Relaxed structures: Im-3m Na(100) on P4132 Mo3Al2C(100)

5 cells of Na(100) on 2 of Mo3Al2C(100), with [012] along [011]; the film is strained by +3.5% and +3.5% in the plane and −4.0% along its normal. The learned potential PET-MAD placed the film on the substrate, for up to three pairs of terminations. DFT then relaxed up to 6 Å on each side of the interface, with the rest of the substrate held and the rest of the film rigid, and the same atoms of each slab alone.

The interface (Al28C14Mo42Na30), relaxed in r2SCAN+rVV10:
114
Lattice="6.8465 6.8465 0 -6.8465 6.8465 0 0 0 35.84" pbc="T T F"
Al -1.154 1.255 6.789
Al -1.154 8.102 6.789
Mo -3.599 9.397 6.825
Mo 3.247 9.397 6.825
C -2.531 4.152 7.125
C -2.531 10.998 7.125
Al 0.597 3.223 7.383
Al 0.597 10.07 7.383
Mo -5.477 7.345 7.511
Mo 1.369 7.345 7.511
Mo -1.136 5.453 7.741
Mo -1.136 12.3 7.741
Mo -4.137 4.857 8.33
Mo 2.709 4.857 8.33
Al -2.96 7.337 8.44
Al 3.886 7.337 8.44
C 0.84 5.828 8.669
C 0.84 12.675 8.669
Mo -1.988 3.08 8.975
Mo -1.988 9.926 8.975
Al 2.159 2.248 9.292
Al 2.159 9.094 9.292
Mo -0.325 0.754 9.453
Mo -0.325 7.6 9.453
Mo 0.316 4.384 10.037
Mo 0.316 11.23 10.037
Al -2.194 5.634 10.178
Al 4.653 5.633 10.178
C -0.753 2.552 10.547
C -0.753 9.398 10.547
Mo -4.821 6.55 10.567
Mo 2.025 6.55 10.567
Al -3.876 3.92 10.972
Al 2.97 3.92 10.972
Mo -2.542 8.243 11.141
Mo 4.305 8.243 11.141
Mo 0.875 2.062 11.754
Mo 0.875 8.909 11.754
Al -0.457 6.389 11.872
Al 6.389 6.389 11.872
Mo -1.38 3.755 12.27
C -4.279 7.702 12.27
C 2.567 7.702 12.27
Mo -1.38 10.602 12.27
Al 1.248 4.686 12.676
Al 1.245 11.533 12.678
Mo -3.085 6.004 12.804
Mo 3.756 5.987 12.808
Mo -3.732 9.436 13.461
Mo 3.103 9.436 13.454
Al -1.215 1.246 13.603
Al -1.211 8.095 13.608
C -2.562 4.316 13.983
C 4.297 4.303 14.001
Mo -5.431 7.152 13.995
Mo 1.414 7.153 13.995
Al 0.507 2.916 14.366
Al 0.503 9.771 14.376
Mo -0.815 5.476 14.525
Mo -0.809 12.316 14.536
Mo -4.306 4.8 15.152
Mo 2.547 4.792 15.16
Al -2.911 7.327 15.288
Al 3.94 7.308 15.282
Mo -2.061 3.128 15.666
Mo -2.064 9.979 15.719
C 0.793 5.958 15.768
C 0.784 12.81 15.788
Al 2.189 9.068 16.136
Al 2.181 2.223 16.154
Mo -0.232 0.957 16.265
Mo -0.22 7.796 16.286
Mo 0.228 4.045 16.722
Mo 0.241 10.888 16.753
Al -2.007 5.718 17.132
Mo -4.656 6.62 17.1
Mo 2.192 6.622 17.092
Al 4.847 5.727 17.174
C -0.974 2.585 17.505
C -0.927 9.387 17.519
Mo 4.206 8.349 17.749
Al -3.983 4.039 17.838
Mo -2.639 8.345 17.789
Al 2.808 4.046 17.879
Na 0.852 1.907 19.008
Na 1.092 8.83 19.092
Na 0.305 5.673 19.415
Na -1.565 10.573 19.602
Na 0.542 12.61 19.727
Na -3.195 6.253 20.078
Na -1.846 3.242 20.165
Na 3.529 6.58 20.396
Na -4.131 9.534 21.241
Na -0.824 8.046 21.737
Na 2.266 9.647 22.767
Na -0.453 1.164 22.874
Na 0.746 5.184 23.054
Na -1.688 11.146 23.183
Na -3.453 6.578 23.391
Na 2.213 2.622 25.101
Na -1.895 3.991 25.101
Na 3.582 6.73 25.101
Na -0.526 8.099 25.101
Na 0.844 12.207 25.101
Na -0.538 1.238 27.099
Na 0.831 5.346 27.099
Na -3.276 6.715 27.099
Na 2.201 9.453 27.099
Na -1.907 10.823 27.099
Na 2.201 2.611 29.105
Na -1.907 3.98 29.105
Na 3.57 6.719 29.105
Na -0.538 8.088 29.105
Na 0.832 12.196 29.105

The strained slab of Im-3m Na(100) alone (Na30), relaxed in r2SCAN+rVV10:
30
Lattice="6.8465 6.8465 0 -6.8465 6.8465 0 0 0 23.04" pbc="T T F"
Na -0.522 1.255 6.528
Na 0.866 5.345 6.516
Na -3.25 6.724 6.522
Na 2.241 9.465 6.538
Na -1.875 10.835 6.526
Na 2.22 2.612 8.548
Na -0.514 8.078 8.539
Na 0.859 12.21 8.547
Na -1.881 3.989 8.553
Na 3.591 6.725 8.552
Na -0.521 1.241 10.518
Na 0.856 5.35 10.519
Na -3.256 6.723 10.521
Na 2.217 9.46 10.513
Na -1.877 10.824 10.508
Na 2.221 2.612 12.519
Na -1.886 3.981 12.519
Na 3.591 6.72 12.519
Na -0.517 8.089 12.519
Na 0.852 12.197 12.519
Na -0.529 1.228 14.517
Na 0.84 5.335 14.517
Na -3.268 6.705 14.517
Na 2.209 9.443 14.517
Na -1.898 10.813 14.517
Na 2.21 2.601 16.524
Na -1.898 3.97 16.524
Na 3.579 6.709 16.524
Na -0.529 8.078 16.524
Na 0.84 12.186 16.524

The interface (Al28C14Mo42Na30), relaxed in r2SCAN+rVV10:
114
Lattice="6.8465 6.8465 0 -6.8465 6.8465 0 0 0 35.84" pbc="T T F"
Al -4.558 8.708 6.703
Al 2.289 8.708 6.703
Mo -0.108 0.859 7.046
Mo -0.108 7.706 7.046
Al -2.196 5.839 7.394
Al 4.651 5.839 7.394
Mo 0.247 4.286 7.539
Mo 0.247 11.133 7.539
C -0.898 2.663 7.806
C -0.898 9.51 7.806
Al -3.87 3.885 8.194
Al 2.976 3.885 8.194
Mo -4.861 6.47 8.187
Mo 1.985 6.47 8.187
Mo -2.452 8.302 8.514
Mo 4.394 8.302 8.514
Mo 0.742 2.014 9.184
Mo 0.742 8.86 9.184
Al -0.499 6.327 9.283
Al -0.498 13.174 9.283
C -4.279 7.78 9.628
C 2.567 7.78 9.628
Mo -1.381 3.733 9.663
Mo -1.381 10.579 9.663
Al 1.282 4.637 10.055
Al 1.282 11.483 10.055
Mo -3.067 6.05 10.22
Mo 3.779 6.05 10.22
Mo -3.746 9.4 10.835
Mo 3.1 9.4 10.835
Al -1.242 1.244 10.988
Al -1.242 8.091 10.988
C -2.588 4.28 11.345
C 4.258 4.28 11.345
Mo -5.462 7.167 11.367
Mo 1.384 7.167 11.367
Al 0.454 2.965 11.781
Al 0.454 9.811 11.781
Mo -0.892 5.47 11.926
Mo -0.892 12.317 11.926
Mo -4.279 4.803 12.544
Mo 2.567 4.803 12.544
Al -2.966 7.304 12.67
Al 3.881 7.304 12.67
C 0.858 5.986 13.047
Mo -2.076 3.121 13.111
Mo -2.031 9.99 13.145
C 0.857 12.832 13.073
Al 2.186 2.19 13.448
Al 2.186 9.024 13.496
Mo -0.348 0.827 13.639
Mo -0.3 7.678 13.631
Mo 0.316 4.282 14.214
Mo 0.388 11.124 14.27
Al -2.225 5.63 14.404
Al 4.676 5.617 14.445
C -0.877 2.55 14.754
Mo 2.002 6.541 14.765
Mo -4.837 6.58 14.774
C -0.769 9.389 14.787
Al 2.88 3.948 15.184
Mo -2.573 8.312 15.222
Al 2.891 10.773 15.238
Mo 4.256 8.178 15.345
Mo 0.856 2.092 15.909
Al -0.5 6.302 16.103
Mo 0.912 8.902 16.057
Al 6.356 6.372 16.224
Mo -1.555 3.75 16.306
C -4.257 7.874 16.385
Mo -1.402 10.601 16.391
C 2.588 7.605 16.503
Mo -3.168 6.181 17.038
Al 1.127 4.482 17.061
Mo 3.605 5.777 17.068
Al 1.329 11.471 17.19
C -3.308 4.277 17.549
Mo -3.583 9.533 17.562
Mo 3.293 9.154 17.666
Al -1.214 8.132 17.761
Al -1.006 1.551 17.918
Mo 1.264 7.018 17.924
Mo -5.441 7.235 17.904
C -2.497 11.092 18.169
Na -1.193 4.652 19.206
Na -0.899 12.554 19.349
Na 0.535 9.621 19.505
Na 2.504 4.766 19.863
Na -4.257 4.907 20.114
Na -3.09 7.769 20.103
Na 3.657 7.967 20.62
Na 0.664 1.997 20.697
Na 0.048 6.847 21.286
Na -1.879 10.376 21.727
Na -1.709 3.843 23.055
Na -0.181 13.216 23.103
Na 1.28 9.43 23.263
Na 2.356 5.12 23.416
Na -3.176 7.653 23.476
Na 1.074 2.364 25.26
Na -4.403 5.103 25.26
Na -0.296 6.472 25.26
Na 3.812 7.841 25.26
Na -1.665 10.58 25.26
Na -1.68 3.722 27.258
Na 2.428 5.091 27.258
Na -3.049 7.829 27.258
Na 1.059 9.199 27.258
Na -0.31 13.307 27.258
Na 1.063 2.352 29.264
Na -4.414 5.091 29.264
Na -0.306 6.46 29.264
Na 3.802 7.83 29.264
Na -1.676 10.568 29.264

The interface (Al28C14Mo42Na30), relaxed in r2SCAN+rVV10:
114
Lattice="6.8465 6.8465 0 -6.8465 6.8465 0 0 0 35.84" pbc="T T F"
C -2.516 4.23 6.703
C -2.516 11.076 6.703
Al 0.252 2.833 6.891
Mo -5.347 7.235 6.913
Mo 1.5 7.235 6.913
Al 0.253 9.68 6.891
Mo -0.959 5.295 7.164
Mo -0.959 12.141 7.164
Mo -4.115 4.867 7.664
Mo 2.732 4.867 7.664
Al -2.817 7.405 7.727
Al 4.029 7.405 7.727
C 0.856 5.922 8.194
C 0.856 12.769 8.194
Mo -2.055 3.133 8.463
Mo -2.055 9.979 8.463
Al 2.182 2.234 8.604
Al 2.182 9.081 8.604
Mo -0.325 0.841 8.771
Mo -0.325 7.688 8.771
Mo 0.34 4.337 9.415
Mo 0.34 11.183 9.415
Al -2.197 5.667 9.557
Al 4.65 5.667 9.557
Mo -4.811 6.544 9.944
Mo 2.036 6.544 9.944
C -0.783 2.545 9.993
C -0.783 9.392 9.993
Al -3.89 3.916 10.346
Al 2.956 3.916 10.346
Mo -2.564 8.207 10.534
Mo 4.283 8.207 10.534
Mo 0.88 2.046 11.139
Mo 0.88 8.893 11.139
Al -0.453 6.389 11.267
Al -0.453 13.235 11.267
Mo -1.38 3.761 11.647
Mo -1.38 10.608 11.647
C -4.281 7.689 11.667
C 2.566 7.689 11.667
Al 1.254 4.678 12.053
Al 1.254 11.524 12.053
Mo -3.091 5.991 12.178
Mo 3.755 5.991 12.178
Mo 3.09 9.456 12.842
Mo -3.754 9.447 12.851
Al -1.237 1.27 12.969
Al -1.24 8.112 12.967
C -2.546 4.282 13.404
Mo -5.422 7.176 13.437
Mo 1.427 7.177 13.428
C -2.544 11.12 13.415
Al 0.462 9.813 13.742
Al 0.474 2.961 13.753
Mo -0.843 5.477 13.924
Mo -0.857 12.333 13.934
Mo -4.305 4.798 14.554
Mo 2.53 4.782 14.55
Al -2.916 7.316 14.689
Al 3.928 7.303 14.682
Mo -2.064 3.129 15.177
C 0.768 5.993 15.165
Mo -2.067 9.984 15.196
C 0.767 12.84 15.18
Al 2.215 9.071 15.435
Al 2.231 2.236 15.474
Mo -0.294 1.009 15.591
Mo -0.289 7.857 15.572
Mo 0.269 4.138 16.21
Mo 0.261 10.977 16.194
Al -2.21 5.596 16.48
Al 4.674 5.627 16.513
Mo 2.102 6.638 16.595
Mo -4.75 6.66 16.596
C -0.911 2.574 16.965
C -0.905 9.38 16.951
Mo 4.236 8.301 17.203
Mo -2.588 8.24 17.252
Al 2.668 10.764 17.327
Al 2.717 3.946 17.368
Mo 0.881 1.834 17.777
Mo 0.904 8.623 17.758
Al -0.214 6.282 17.988
Al -0.193 13.173 18.096
Na -1.628 3.75 19.091
Na -1.243 10.561 19.053
Na -4.241 6.017 19.636
Na 3.503 6.543 19.581
Na 1.151 4.648 20.165
Na -3.813 9.015 20.274
Na -0.839 7.503 20.671
Na 2.177 9.609 20.654
Na -0.382 1.241 20.876
Na -1.302 11.652 21.994
Na -1.634 4.668 23.046
Na -5.261 6.233 23.338
Na 3.719 7.566 23.392
Na 2.426 3.516 23.457
Na -0.138 8.898 23.669
Na -0.193 2.088 25.402
Na 1.177 6.196 25.402
Na -2.931 7.565 25.402
Na 2.546 10.304 25.402
Na -1.562 11.673 25.402
Na 2.534 3.443 27.4
Na -1.574 4.812 27.4
Na -5.682 6.181 27.4
Na 3.903 7.551 27.4
Na -0.205 8.92 27.4
Na -0.204 2.077 29.406
Na 1.165 6.185 29.406
Na -2.943 7.555 29.406
Na 2.534 10.293 29.406
Na -1.574 11.662 29.406
